Relaxed surfaces of BaSb2Te4 (P21/c)

Miller indices refer to the conventional cell with roughly a = 9.5 Å, b = 9.1 Å, c = 23.0 Å, beta = 103.8°. A slab's termination, or an adsorbate's site, needn't be the most stable one. Unless it was free, the lattice is the bulk crystal's, which may come from another functional.

A (001) slab (8 Ba, 16 Sb and 32 Te atoms), relaxed in r2SCAN:
56
Lattice="9.8081 0 0 0 9.3893 0 0 0 40.0924" pbc="T T F"
Sb 6.359 5.774 9.038
Sb 1.749 7.368 9.505
Te 4.582 7.967 9.464
Te 8.294 7.54 10.059
Te 1.718 4.957 10.7
Te 6.219 3.997 11.129
Sb 6.46 9.379 11.458
Te 9.054 1.568 11.797
Te 3.703 1.666 11.789
Sb 1.541 9.338 11.763
Ba 8.823 5.286 13.05
Ba 3.902 5.235 13.418
Te 6.325 7.938 13.866
Te 1.451 7.833 14.056
Te 1.436 3.184 14.909
Te 6.37 3.224 15.02
Ba 8.799 0.639 15.422
Ba 3.913 0.662 15.54
Te 9.004 6.157 16.597
Te 3.623 6.323 16.842
Sb 1.45 4.585 17.371
Sb 6.043 4.516 17.526
Te 6.613 8.94 18.014
Te 1.099 0.084 18.28
Te 4.138 2.704 18.658
Sb 8.962 7.637 19.169
Te 8.236 3.314 19.285
Sb 3.472 7.92 19.925
Sb 6.337 1.469 20.168
Te 1.572 6.075 20.807
Sb 0.846 1.752 20.924
Te 5.67 6.686 21.434
Te 8.709 9.305 21.812
Te 3.195 0.449 22.078
Sb 3.765 4.874 22.566
Sb 8.358 4.805 22.721
Te 6.185 3.066 23.25
Te 0.805 3.232 23.496
Ba 5.896 8.727 24.552
Ba 1.009 8.75 24.671
Te 3.438 6.165 25.073
Te 8.372 6.205 25.184
Te 8.357 1.556 26.036
Te 3.483 1.451 26.226
Ba 5.906 4.155 26.674
Ba 0.985 4.103 27.043
Sb 8.268 0.052 28.33
Te 6.105 7.724 28.303
Te 0.754 7.821 28.296
Sb 3.348 0.011 28.635
Te 3.589 5.392 28.963
Te 8.09 4.432 29.392
Te 1.515 1.849 30.033
Te 5.226 1.423 30.628
Sb 8.059 2.022 30.588
Sb 3.449 3.615 31.054

A (001) slab (8 Ba, 16 Sb and 32 Te atoms), relaxed in r2SCAN:
56
Lattice="9.8081 0 0 0 9.3893 0 0 0 38.2297" pbc="T T F"
Sb 3.66 3.103 8.887
Sb 9.017 3.159 8.865
Te 4.276 7.073 9.306
Te 8.407 7.119 9.302
Te 6.203 4.781 9.382
Te 1.443 4.831 9.456
Sb 6.329 8.737 10.305
Sb 1.313 9.065 10.316
Te 3.525 1.441 11.117
Te 9.041 1.49 11.084
Ba 8.747 5.198 12.212
Ba 3.834 5.222 12.33
Te 1.389 7.887 12.835
Te 6.313 7.836 12.997
Te 1.411 3.139 14.041
Te 6.279 3.109 13.965
Ba 8.768 0.567 14.598
Ba 3.852 0.534 14.703
Te 9.006 6.217 15.646
Te 3.585 6.303 15.798
Sb 6.007 4.493 16.435
Sb 1.415 4.611 16.439
Te 6.575 8.875 17.163
Te 1.093 0.025 17.387
Te 4.134 2.718 17.672
Te 8.221 3.309 18.209
Sb 8.953 7.589 18.298
Sb 3.485 7.868 19.033
Sb 6.323 1.521 19.197
Sb 0.856 1.8 19.931
Te 1.587 6.08 20.021
Te 5.674 6.671 20.557
Te 8.715 9.364 20.843
Te 3.233 0.514 21.066
Sb 8.393 4.779 21.791
Sb 3.801 4.897 21.795
Te 6.223 3.086 22.432
Te 0.802 3.172 22.584
Ba 5.956 8.855 23.527
Ba 1.04 8.822 23.632
Te 8.398 6.25 24.189
Te 3.529 6.281 24.265
Te 3.495 1.553 25.233
Te 8.419 1.503 25.395
Ba 5.974 4.167 25.9
Ba 1.061 4.191 26.018
Te 0.767 7.899 27.146
Te 6.283 7.949 27.112
Sb 8.496 0.324 27.913
Sb 3.479 0.653 27.924
Te 3.605 4.609 28.848
Te 8.365 4.558 28.773
Te 1.402 2.271 28.928
Te 5.533 2.316 28.924
Sb 6.148 6.286 29.342
Sb 0.791 6.231 29.365

A (011) slab (16 Ba, 32 Sb and 64 Te atoms), relaxed in r2SCAN with the first 56 atoms held:
112
Lattice="9.8081 0 0 4.126 24.5013 0 0 0 33.607" pbc="T T F"
Te 3.199 2.022 12.795
Te 5.89 13.886 13.083
Te 8.731 1.591 13.19
Te 3.482 6.35 13.41
Te 8.382 6.356 13.416
Te 10.166 13.911 13.667
Ba 3.1 16.494 13.686
Ba 7.97 16.733 13.784
Sb 13.081 23.051 13.795
Sb 7.607 23.835 13.812
Sb 3.486 11.77 13.889
Te 13.116 20.071 14.097
Te 7.737 20.302 14.071
Te 11.103 9.912 14.428
Sb 7.82 12.335 14.432
Ba 5.941 3.86 14.61
Ba 1.003 4.098 14.71
Te 5.381 10.231 15.239
Te 5.672 0.264 15.508
Sb 3.191 8.12 15.614
Sb 8.382 8.015 15.693
Sb 5.541 20.195 15.863
Te 5.712 23.966 15.855
Sb 10.158 20.214 15.993
Te 5.54 17.411 16.296
Te 10.45 17.403 16.297
Te 3.356 14.081 16.573
Te 7.785 14.226 16.754
Te 6.149 6.677 16.853
Te 10.578 6.822 17.034
Te 3.485 3.5 17.31
Te 8.394 3.492 17.311
Sb 3.776 0.689 17.614
Sb 8.393 0.708 17.744
Te 12.348 21.438 17.752
Sb 5.552 12.888 17.914
Sb 10.743 12.783 17.993
Te 8.262 20.639 18.099
Te 8.553 10.672 18.368
Ba 3.123 16.805 18.897
Ba 7.993 17.043 18.997
Sb 6.114 8.568 19.175
Te 2.831 10.992 19.179
Te 6.197 0.601 19.536
Te 0.818 0.832 19.51
Sb 10.448 9.133 19.718
Ba 5.964 4.17 19.823
Sb 10.453 21.57 19.795
Sb 4.979 22.353 19.812
Ba 1.026 4.409 19.921
Te 3.768 6.992 19.94
Te 5.553 14.547 20.191
Te 10.452 14.553 20.197
Te 5.203 19.312 20.417
Te 8.045 7.017 20.524
Te 10.735 18.881 20.812
Te 7.645 18.526 7.823
Te 3.323 18.108 7.893
Te 3.478 7.241 8.844
Te 8.352 7.632 8.936
Te 8.238 0.385 9.049
Sb 5.764 16.938 8.984
Sb 8.276 4.917 9.077
Sb 10.963 16.744 9.242
Sb 3.447 4.591 9.296
Te 8.149 23.801 9.297
Te 8.446 14.53 9.752
Te 2.856 14.785 10.431
Ba 12.972 20.436 10.477
Sb 6.315 12.569 10.57
Ba 7.968 20.576 10.564
Sb 6.049 0.407 10.83
Te 5.972 4.229 10.812
Te 0.779 4.449 10.84
Sb 0.543 1.21 10.9
Sb 10.451 13.015 10.971
Te 3.722 10.724 11.238
Ba 5.883 7.858 11.348
Ba 10.902 8.035 11.334
Te 5.535 18.115 11.537
Te 10.508 18.247 11.581
Te 8.056 10.731 11.745
Te 5.252 22.932 11.738
Te 10.697 22.432 12.207
Te 7.363 22.972 21.4
Te 5.878 10.172 21.862
Te 12.808 22.473 21.869
Te 3.426 2.656 22.026
Te 8.399 2.788 22.07
Ba 3.032 12.868 22.273
Ba 8.051 13.045 22.259
Te 10.212 10.179 22.369
Sb 3.483 7.889 22.636
Sb 3.583 19.694 22.707
Te 3.347 16.454 22.767
Te 7.962 16.674 22.795
Sb 7.885 20.496 22.777
Ba 5.966 0.327 23.043
Sb 7.619 8.334 23.037
Ba 0.962 0.467 23.13
Te 1.27 6.118 23.176
Te 5.489 6.373 23.855
Sb 10.487 16.313 24.311
Te 9.911 21.603 24.31
Sb 2.971 4.159 24.365
Sb 5.658 15.986 24.53
Sb 8.17 3.966 24.623
Te 5.696 20.519 24.558
Te 5.582 13.271 24.671
Te 10.457 13.662 24.763
Te 0.803 2.795 25.714
Te 6.289 2.377 25.784

A (11-1) slab (16 Ba, 32 Sb and 64 Te atoms), relaxed in r2SCAN with the first 48 atoms held:
112
Lattice="13.5778 0 0 2.9805 22.81 0 0 0 29.2832" pbc="T T F"
Ba 6.871 3.892 11.744
Te 3.303 4.354 11.918
Te 5.94 7.351 11.948
Sb 8.94 8.047 12.23
Te 10.292 20.317 12.193
Te 1.932 8.922 12.276
Sb 3.358 19.489 12.524
Sb 4.744 10.623 12.605
Te 11.321 9.923 12.679
Te 9.13 1.363 12.884
Te 13.106 2.647 12.906
Sb 14.156 11.616 13.036
Te 7.164 12.201 13.052
Sb 2.288 2.1 13.27
Sb 10.44 13.522 13.402
Te 6.667 18.74 13.445
Te 3.179 12.854 13.561
Te 13.148 14.357 13.7
Te 2.629 17.177 14.008
Ba 12.612 17.899 14.12
Te 9.426 16.041 14.153
Ba 5.832 15.378 14.446
Sb 15.079 22.473 14.532
Te 4.14 21.574 14.629
Te 5.333 0.387 14.654
Ba 3.641 6.584 14.837
Sb 10.952 22.298 14.751
Te 13.626 5.921 15.13
Ba 10.439 4.063 15.163
Te 6.844 4.785 15.276
Te 9.903 7.605 15.583
Te 6.295 9.108 15.722
Te 2.806 3.221 15.838
Sb 12.611 8.44 15.881
Sb 7.186 19.862 16.013
Te 2.31 9.761 16.231
Sb 8.895 10.346 16.248
Te 9.945 19.315 16.378
Te 13.921 20.598 16.399
Te 11.73 12.038 16.605
Sb 4.729 11.339 16.678
Sb 6.116 2.473 16.759
Te 7.541 13.039 17.007
Te 12.759 1.645 17.09
Sb 14.112 13.915 17.053
Te 3.534 14.61 17.335
Te 6.17 17.608 17.365
Ba 2.603 18.07 17.54
Te 11.544 20.376 8.327
Te 6.599 4.814 8.397
Ba 10.166 5.672 8.564
Sb 4.99 20.482 8.62
Te 13.467 3.878 8.657
Te 2.896 6.744 8.712
Ba 3.366 3.16 8.79
Te 12.817 8.133 8.894
Sb 5.6 7.366 9.127
Te 9.819 2.258 9.241
Te 7.673 19.942 9.256
Te 8.796 8.877 9.514
Sb 13.79 19.206 9.486
Sb 1.989 9.556 9.556
Te 4.666 10.969 9.847
Te 3.611 18.312 9.783
Sb 11.315 10.302 9.896
Te 5.954 0.845 10.045
Sb 12.449 1.71 10.087
Te 14.063 12.19 10.303
Sb 7.28 13.131 10.431
Sb 11.528 22.452 10.439
Te 4.915 22.657 10.377
Te 10.111 13.818 10.588
Te 12.75 16.877 10.599
Te 5.955 15.561 10.765
Ba 9.086 17.189 10.946
Ba 2.254 15.218 11.109
Ba 13.742 5.949 11.517
Sb 7.662 21.568 11.644
Te 10.119 5.495 11.921
Te 14.211 20.61 12.064
Te 8.84 1.352 17.219
Te 12.932 16.466 17.362
Sb 1.811 0.394 17.639
Ba 9.309 16.012 17.766
Ba 7.219 6.744 18.174
Ba 13.966 4.773 18.337
Te 3.518 6.401 18.518
Te 10.301 5.085 18.684
Te 12.941 8.143 18.695
Sb 14.504 22.32 18.844
Sb 2.193 8.831 18.852
Te 7.539 22.115 18.907
Te 8.988 9.771 18.98
Sb 10.603 20.251 19.196
Te 3.519 21.117 19.239
Te 4.808 10.993 19.436
Sb 11.736 11.659 19.387
Te 5.863 3.649 19.5
Sb 7.484 12.405 19.727
Sb 9.261 2.755 19.798
Te 14.255 13.085 19.769
Te 1.8 2.019 20.027
Te 13.232 19.704 20.043
Sb 3.874 14.596 20.156
Te 10.235 13.828 20.389
Ba 6.108 18.801 20.493
Te 6.577 15.218 20.571
Te 9.584 18.084 20.626
Sb 4.484 1.479 20.663
Ba 12.886 16.29 20.72
Te 2.875 17.148 20.887
Te 11.507 1.585 20.956

A (110) slab (16 Ba, 32 Sb and 64 Te atoms), relaxed in r2SCAN with the first 42 atoms held:
112
Lattice="13.5778 0 0 -4.1045 22.9694 0 0 0 30.2083" pbc="T T F"
Ba 10.439 4.718 12.57
Sb 0.578 12.562 12.748
Te 6.844 5.375 12.889
Te 7.164 13.117 12.936
Te 2.806 3.715 12.969
Ba 3.641 7.223 12.997
Te 0.048 6.504 13.083
Te 8.718 1.543 13.448
Sb 1.849 0.938 13.553
Sb 6.116 2.729 13.63
Te 3.179 13.592 13.613
Te 12.759 1.841 13.704
Sb 10.44 14.277 13.657
Te 9.903 7.981 14.009
Te -0.43 14.988 14.187
Sb -0.967 8.692 14.539
Te -3.286 21.128 14.492
Te 6.295 9.377 14.582
Sb 3.358 20.24 14.566
Sb 7.625 22.032 14.643
Te 0.755 21.426 14.748
Te 9.426 16.466 15.113
Ba 5.832 15.746 15.199
Te 6.667 19.254 15.227
Te 2.31 9.853 15.26
Te 2.629 17.595 15.307
Sb 8.895 10.407 15.447
Ba -0.965 18.252 15.626
Ba 0.378 4.395 15.933
Te 10.388 4.786 16.235
Sb 4.729 11.23 16.15
Te 2.637 1.644 16.283
Ba 7.208 6.385 16.318
Te -1.848 11.921 16.284
Te 3.597 5.916 16.423
Te 6.613 2.865 16.679
Sb 9.373 2.235 16.868
Te 7.541 12.76 16.962
Te -0.553 7.643 17.142
Sb 0.534 13.583 17.263
Sb 1.501 22.505 17.36
Te 12.418 0.192 17.689
Te -0.82 10.66 7.885
Te 8.527 11.232 8.888
Sb 1.584 11.796 8.89
Te 9.379 3.23 9.506
Ba 6.586 5.411 9.541
Sb 11.003 12.336 9.527
Te 3.009 6.302 9.631
Te 4.548 13.472 9.654
Te -0.545 4.036 9.938
Te 9.725 7.099 9.86
Ba -0.371 7.738 9.88
Sb 2.212 3.657 10.17
Te 0.386 13.993 10.32
Te 5.793 8.721 10.42
Te 1.382 0.173 10.561
Sb 8.209 1.024 10.658
Sb 7.108 14.76 10.682
Te 5.55 1.891 10.792
Sb 12.419 1.138 10.862
Sb 8.468 9.362 10.995
Te 10.132 15.446 11.134
Te 1.937 10.229 11.179
Te 3.085 20.082 11.699
Te 5.924 17.049 11.831
Sb 4.702 11.816 11.852
Ba 2.405 16.508 11.889
Sb 0.329 20.799 11.911
Te 11.398 11.137 12.011
Te -0.827 18.316 12
Te 6.945 21.492 11.975
Ba 8.997 18.598 12.398
Te 4.247 21.654 17.506
Sb 2.356 8.164 17.598
Sb -2.534 22.372 17.682
Te 3.502 14.235 17.793
Te 8.978 9.038 17.928
Sb 7.094 19.618 18.158
Te -0.67 15.94 18.303
Te 9.889 18.97 18.318
Ba 9.268 15.417 18.534
Te 6.056 17.031 18.538
Te 0.26 20.134 18.466
Te 4.729 10.051 18.76
Sb -1.829 10.711 18.798
Ba 2.52 17.477 18.957
Ba 3.912 3.669 19.176
Ba 10.686 5.863 19.346
Sb 7.562 11.455 19.446
Te 0.226 4.194 19.46
Te 9.798 2.497 19.675
Te 0.634 12.007 19.656
Te 7.02 5.621 19.786
Sb 12.877 1.639 20.098
Te 2.1 0.526 20.238
Te 5.935 0.591 20.166
Sb 4.408 22.403 20.252
Te 10.205 12.495 20.403
Sb 3.794 13.322 20.459
Sb 5.504 7.79 20.621
Te 3.017 6.736 20.671
Te 6.524 13.721 21.06
Sb 9.956 19.13 21.217
Sb 0.659 20.497 21.284
Te 7.322 20.197 21.369
Ba -0.717 14.818 21.474
Te 3.436 19.9 21.461
Te 2.791 15.536 21.868
Te 9.522 16.439 21.901
Ba 6.064 17.083 21.947
Te -0.358 18.114 22.15
